Relaxed structures: P-3m1 CaZn2As2(10-11) on I4/mmm Ca2ZnN2(110)

3 cells of CaZn2As2(10-11) on 3 of Ca2ZnN2(110), with [01-1-1] along [3-3-1]; the film is strained by +1.0% and −3.5% in the plane and +1.0% along its normal. The learned potential PET-MAD placed the film on the substrate, for up to three pairs of terminations. DFT then relaxed up to 6 Å on each side of the interface, with the rest of the substrate held and the rest of the film rigid, and the same atoms of each slab alone.

The interface (42 As, 75 Ca, 54 N and 69 Zn atoms), relaxed in r2SCAN+rVV10:
240
Lattice="-7.5588 -6.2648 0 7.5588 -6.2648 0 0 0 56" pbc="T T F"
Zn -2.519 -6.268 6.549
Zn 2.52 -6.268 6.549
Zn 0 -0.003 6.549
N -0.001 -10.708 6.648
Ca -2.519 -10.427 6.642
Ca 2.521 -10.427 6.642
Ca 0.003 -8.368 6.641
N -2.526 -8.093 6.65
N 2.513 -8.093 6.65
N -2.521 -4.443 6.648
N 2.519 -4.443 6.648
Ca 0.001 -4.162 6.642
Ca -2.517 -2.103 6.641
Ca 2.522 -2.103 6.641
N -0.007 -1.829 6.65
Ca -0.001 -10.493 9.118
Ca -2.52 -8.302 9.119
Ca 2.519 -8.302 9.119
N -5.043 -8.091 9.094
N -0.003 -8.091 9.094
N 5.036 -8.091 9.094
Zn -5.038 -6.266 9.088
Zn 0.001 -6.266 9.088
Zn 5.04 -6.266 9.088
N -5.04 -4.441 9.092
N 0 -4.441 9.092
N 5.039 -4.441 9.092
Ca -2.52 -4.228 9.118
Ca 2.519 -4.228 9.118
Ca -0.001 -2.037 9.119
N 0 -10.703 11.613
Ca -5.039 -8.304 11.613
Ca 0 -8.304 11.613
Ca 5.039 -8.304 11.613
N -2.52 -8.091 11.613
N 2.52 -8.091 11.613
Zn -2.52 -6.265 11.613
Zn 2.52 -6.265 11.613
N -2.52 -4.439 11.613
N 2.52 -4.439 11.613
Ca -5.039 -4.226 11.613
Ca 0 -4.226 11.613
Ca 5.039 -4.226 11.613
N 0 -1.826 11.613
Zn 0 0 11.613
Ca 0 -10.491 14.133
Ca -2.52 -8.304 14.133
Ca 2.52 -8.304 14.133
N -5.039 -8.091 14.133
N 0 -8.091 14.133
N 5.039 -8.091 14.133
Zn -5.039 -6.265 14.133
Zn 0 -6.265 14.133
Zn 5.039 -6.265 14.133
N -5.039 -4.439 14.133
N 0 -4.439 14.133
N 5.039 -4.439 14.133
Ca -2.52 -4.226 14.133
Ca 2.52 -4.226 14.133
Ca 0 -2.039 14.133
N 0 -10.703 16.652
Ca -5.039 -8.304 16.652
Ca 0 -8.304 16.652
Ca 5.039 -8.304 16.652
N -2.52 -8.091 16.652
N 2.52 -8.091 16.652
Zn -2.52 -6.265 16.652
Zn 2.52 -6.265 16.652
N -2.52 -4.439 16.652
N 2.52 -4.439 16.652
Ca -5.039 -4.226 16.652
Ca 0 -4.226 16.652
Ca 5.039 -4.226 16.652
N 0 -1.826 16.652
Zn 0 0 16.652
Ca 0 -10.491 19.172
Ca -2.52 -8.304 19.172
Ca 2.52 -8.304 19.172
N -5.039 -8.091 19.172
N 0 -8.091 19.172
N 5.039 -8.091 19.172
Zn -5.039 -6.265 19.172
Zn 0 -6.265 19.172
Zn 5.039 -6.265 19.172
N -5.039 -4.439 19.172
N 0 -4.439 19.172
N 5.039 -4.439 19.172
Ca -2.52 -4.226 19.172
Ca 2.52 -4.226 19.172
Ca 0 -2.039 19.172
N 0 -10.703 21.692
Ca -5.039 -8.304 21.692
Ca 0 -8.304 21.692
Ca 5.039 -8.304 21.692
N -2.52 -8.091 21.692
N 2.52 -8.091 21.692
Zn -2.52 -6.265 21.692
Zn 2.52 -6.265 21.692
N -2.52 -4.439 21.692
N 2.52 -4.439 21.692
Ca -5.039 -4.226 21.692
Ca 0 -4.226 21.692
Ca 5.039 -4.226 21.692
N 0 -1.826 21.692
Zn 0 0 21.692
Ca 0.007 -10.471 24.207
Ca -2.537 -8.289 24.155
Ca 2.522 -8.296 24.248
N -5.094 -8.093 24.204
N 0.039 -8.085 24.244
N 5.04 -8.084 24.19
Zn -5.073 -6.265 24.231
Zn 0.014 -6.265 24.233
Zn 5.049 -6.265 24.19
N -5.094 -4.437 24.203
N 0.038 -4.445 24.244
N 5.04 -4.447 24.19
Ca -2.537 -4.242 24.155
Ca 2.522 -4.234 24.248
Ca 0.007 -2.06 24.207
N -2.595 -8.072 26.48
N -2.595 -4.46 26.479
Ca -2.525 -10.412 26.608
Zn -2.587 -6.266 26.596
Ca -2.524 -2.119 26.609
N -0.031 -10.67 26.711
Zn 7.504 -6.266 26.748
N -0.031 -1.861 26.711
Ca 2.521 -10.437 26.759
Ca -0.013 -8.271 26.755
Ca -0.013 -4.261 26.755
Ca 2.521 -2.094 26.759
N 2.623 -8.12 26.866
N 2.623 -4.412 26.865
Zn 2.585 -6.266 27.032
Zn -0.365 -10.587 28.744
Zn -0.365 -1.944 28.744
Zn -0.783 -6.265 29.301
As 5.665 -6.266 29.279
As -1.754 -8.492 29.482
As -1.754 -4.038 29.482
Ca 3.512 -8.303 29.614
Ca 3.512 -4.228 29.615
Ca -3.736 -6.266 29.884
As 1.493 -6.266 29.946
As 1.736 -10.517 29.972
As 1.736 -2.014 29.972
Zn -7.076 -6.266 30.733
Zn 0.458 -8.464 30.803
Zn 0.458 -4.068 30.803
Zn 5.386 -6.266 31.85
Zn -2.086 -8.418 31.976
Zn -2.087 -4.113 31.976
As 4.223 -8.337 32.65
As 4.223 -4.193 32.65
As -3.267 -6.265 32.694
Ca 2.184 -10.452 32.948
Ca 2.184 -2.08 32.948
Ca 2.16 -6.266 32.956
As -7.508 -6.268 33.172
As 0.128 -8.372 33.266
As 0.128 -4.163 33.266
Zn -1.087 -10.445 33.924
Zn -1.087 -6.269 33.924
Zn -1.087 -2.092 33.924
Zn 3.858 -8.349 35.173
Zn -3.701 -6.261 35.173
Zn 3.858 -4.173 35.173
As -4.893 -8.348 35.894
As 2.666 -6.26 35.894
As -4.893 -4.171 35.894
Ca 0.597 -8.354 36.155
Ca -6.962 -6.266 36.155
Ca 0.597 -4.178 36.155
As -1.471 -10.446 36.418
As -1.471 -6.269 36.418
As -1.471 -2.093 36.418
Zn -2.667 -8.357 37.139
Zn 4.892 -6.269 37.139
Zn -2.667 -4.181 37.139
Zn 2.278 -10.437 38.387
Zn 2.278 -6.261 38.387
Zn 2.278 -2.084 38.387
As 1.086 -8.348 39.108
As -6.473 -6.26 39.108
As 1.086 -4.171 39.108
Ca -0.983 -10.442 39.37
Ca -0.983 -6.266 39.37
Ca -0.983 -2.089 39.37
As -3.051 -8.358 39.633
As 4.508 -6.269 39.633
As -3.051 -4.181 39.633
Zn 3.311 -8.357 40.353
Zn -4.247 -6.269 40.353
Zn 3.311 -4.181 40.353
Zn 0.697 -8.349 41.602
Zn -6.861 -6.261 41.602
Zn 0.698 -4.173 41.602
As -0.494 -10.436 42.323
As -0.494 -6.26 42.323
As -0.495 -2.083 42.323
Ca -2.563 -8.354 42.584
Ca 4.995 -6.266 42.584
Ca -2.563 -4.178 42.584
As 2.927 -8.358 42.847
As -4.631 -6.269 42.847
As 2.928 -4.181 42.847
Zn 1.731 -10.445 43.568
Zn 1.731 -6.269 43.568
Zn 1.731 -2.092 43.568
Zn -0.883 -10.437 44.816
Zn -0.883 -6.261 44.816
Zn -0.883 -2.084 44.816
As -2.066 -8.35 45.487
As 5.493 -6.262 45.487
As -2.066 -4.174 45.487
Ca 3.42 -8.353 45.791
Ca -4.139 -6.264 45.791
Ca 3.42 -4.176 45.791
As 1.341 -10.442 46.064
As 1.341 -6.266 46.064
As 1.341 -2.089 46.064
Zn 0.139 -8.353 46.809
Zn -7.42 -6.265 46.809
Zn 0.139 -4.177 46.809
Zn -2.541 -8.353 47.915
Zn 5.018 -6.265 47.915
Zn -2.541 -4.176 47.915
As 3.88 -8.355 48.79
As -3.679 -6.266 48.79
As 3.88 -4.178 48.79
Ca 1.86 -10.444 48.976
Ca 1.86 -6.267 48.976
Ca 1.86 -2.091 48.976
As -0.187 -8.356 49.332
As 7.372 -6.268 49.332
As -0.187 -4.179 49.332
Zn -1.408 -10.444 49.474
Zn -1.408 -6.267 49.474
Zn -1.408 -2.091 49.474

The strained slab of P-3m1 CaZn2As2(10-11) alone (42 As, 21 Ca and 42 Zn atoms), relaxed in r2SCAN+rVV10:
105
Lattice="-7.5588 -6.2648 0 7.5588 -6.2648 0 0 0 33.6" pbc="T T F"
Zn -0.599 -10.441 6.702
Zn -0.599 -6.265 6.702
Zn -0.599 -2.088 6.702
As -1.83 -8.353 6.825
As 5.729 -6.265 6.825
As -1.83 -4.176 6.825
Ca 3.707 -8.353 7.216
Ca -3.852 -6.265 7.216
Ca 3.707 -4.176 7.216
As 1.68 -10.442 7.363
As 1.68 -6.265 7.363
As 1.68 -2.088 7.363
Zn 0.546 -8.354 8.224
Zn -7.013 -6.265 8.224
Zn 0.546 -4.177 8.224
Zn -2.145 -8.354 9.347
Zn 5.413 -6.265 9.347
Zn -2.145 -4.177 9.347
As 4.223 -8.353 10.113
As -3.335 -6.265 10.113
As 4.223 -4.177 10.113
Ca 2.144 -10.442 10.377
Ca 2.144 -6.266 10.377
Ca 2.143 -2.089 10.377
As 0.061 -8.356 10.658
As -7.498 -6.268 10.658
As 0.061 -4.179 10.658
Zn -1.113 -10.445 11.356
Zn -1.113 -6.269 11.356
Zn -1.113 -2.092 11.356
Zn 3.832 -8.349 12.604
Zn -3.727 -6.261 12.604
Zn 3.832 -4.173 12.604
As -4.919 -8.348 13.326
As 2.64 -6.26 13.326
As -4.919 -4.172 13.326
Ca 0.571 -8.354 13.587
Ca -6.988 -6.266 13.587
Ca 0.571 -4.178 13.587
As -1.497 -10.446 13.85
As -1.497 -6.27 13.85
As -1.497 -2.093 13.85
Zn -2.693 -8.357 14.571
Zn 4.865 -6.269 14.571
Zn -2.693 -4.181 14.571
Zn 2.251 -10.438 15.819
Zn 2.252 -6.261 15.819
Zn 2.252 -2.084 15.819
As 1.059 -8.348 16.54
As -6.499 -6.26 16.54
As 1.06 -4.172 16.54
Ca -1.009 -10.443 16.801
Ca -1.009 -6.266 16.801
Ca -1.009 -2.089 16.801
As -3.077 -8.358 17.064
As 4.482 -6.27 17.064
As -3.077 -4.181 17.064
Zn 3.285 -8.357 17.785
Zn -4.274 -6.269 17.785
Zn 3.285 -4.181 17.785
Zn 0.671 -8.349 19.033
Zn -6.888 -6.261 19.033
Zn 0.671 -4.173 19.033
As -0.521 -10.437 19.755
As -0.521 -6.26 19.755
As -0.521 -2.083 19.755
Ca -2.59 -8.354 20.016
Ca 4.969 -6.266 20.016
Ca -2.59 -4.178 20.016
As 2.901 -8.358 20.279
As -4.658 -6.27 20.279
As 2.901 -4.181 20.279
Zn 1.705 -10.445 21
Zn 1.705 -6.269 21
Zn 1.705 -2.092 21
Zn -0.909 -10.438 22.248
Zn -0.909 -6.261 22.248
Zn -0.909 -2.084 22.248
As -2.092 -8.35 22.919
As 5.467 -6.262 22.919
As -2.092 -4.174 22.919
Ca 3.393 -8.353 23.223
Ca -4.166 -6.264 23.223
Ca 3.393 -4.176 23.223
As 1.314 -10.442 23.496
As 1.314 -6.266 23.496
As 1.314 -2.089 23.496
Zn 0.113 -8.353 24.241
Zn -7.446 -6.265 24.241
Zn 0.113 -4.177 24.241
Zn -2.567 -8.353 25.347
Zn 4.992 -6.265 25.347
Zn -2.567 -4.176 25.347
As 3.854 -8.355 26.222
As -3.705 -6.267 26.222
As 3.853 -4.178 26.222
Ca 1.834 -10.444 26.408
Ca 1.833 -6.267 26.408
Ca 1.834 -2.091 26.408
As -0.213 -8.356 26.764
As 7.346 -6.268 26.764
As -0.213 -4.179 26.764
Zn -1.435 -10.444 26.906
Zn -1.435 -6.267 26.906
Zn -1.435 -2.091 26.906
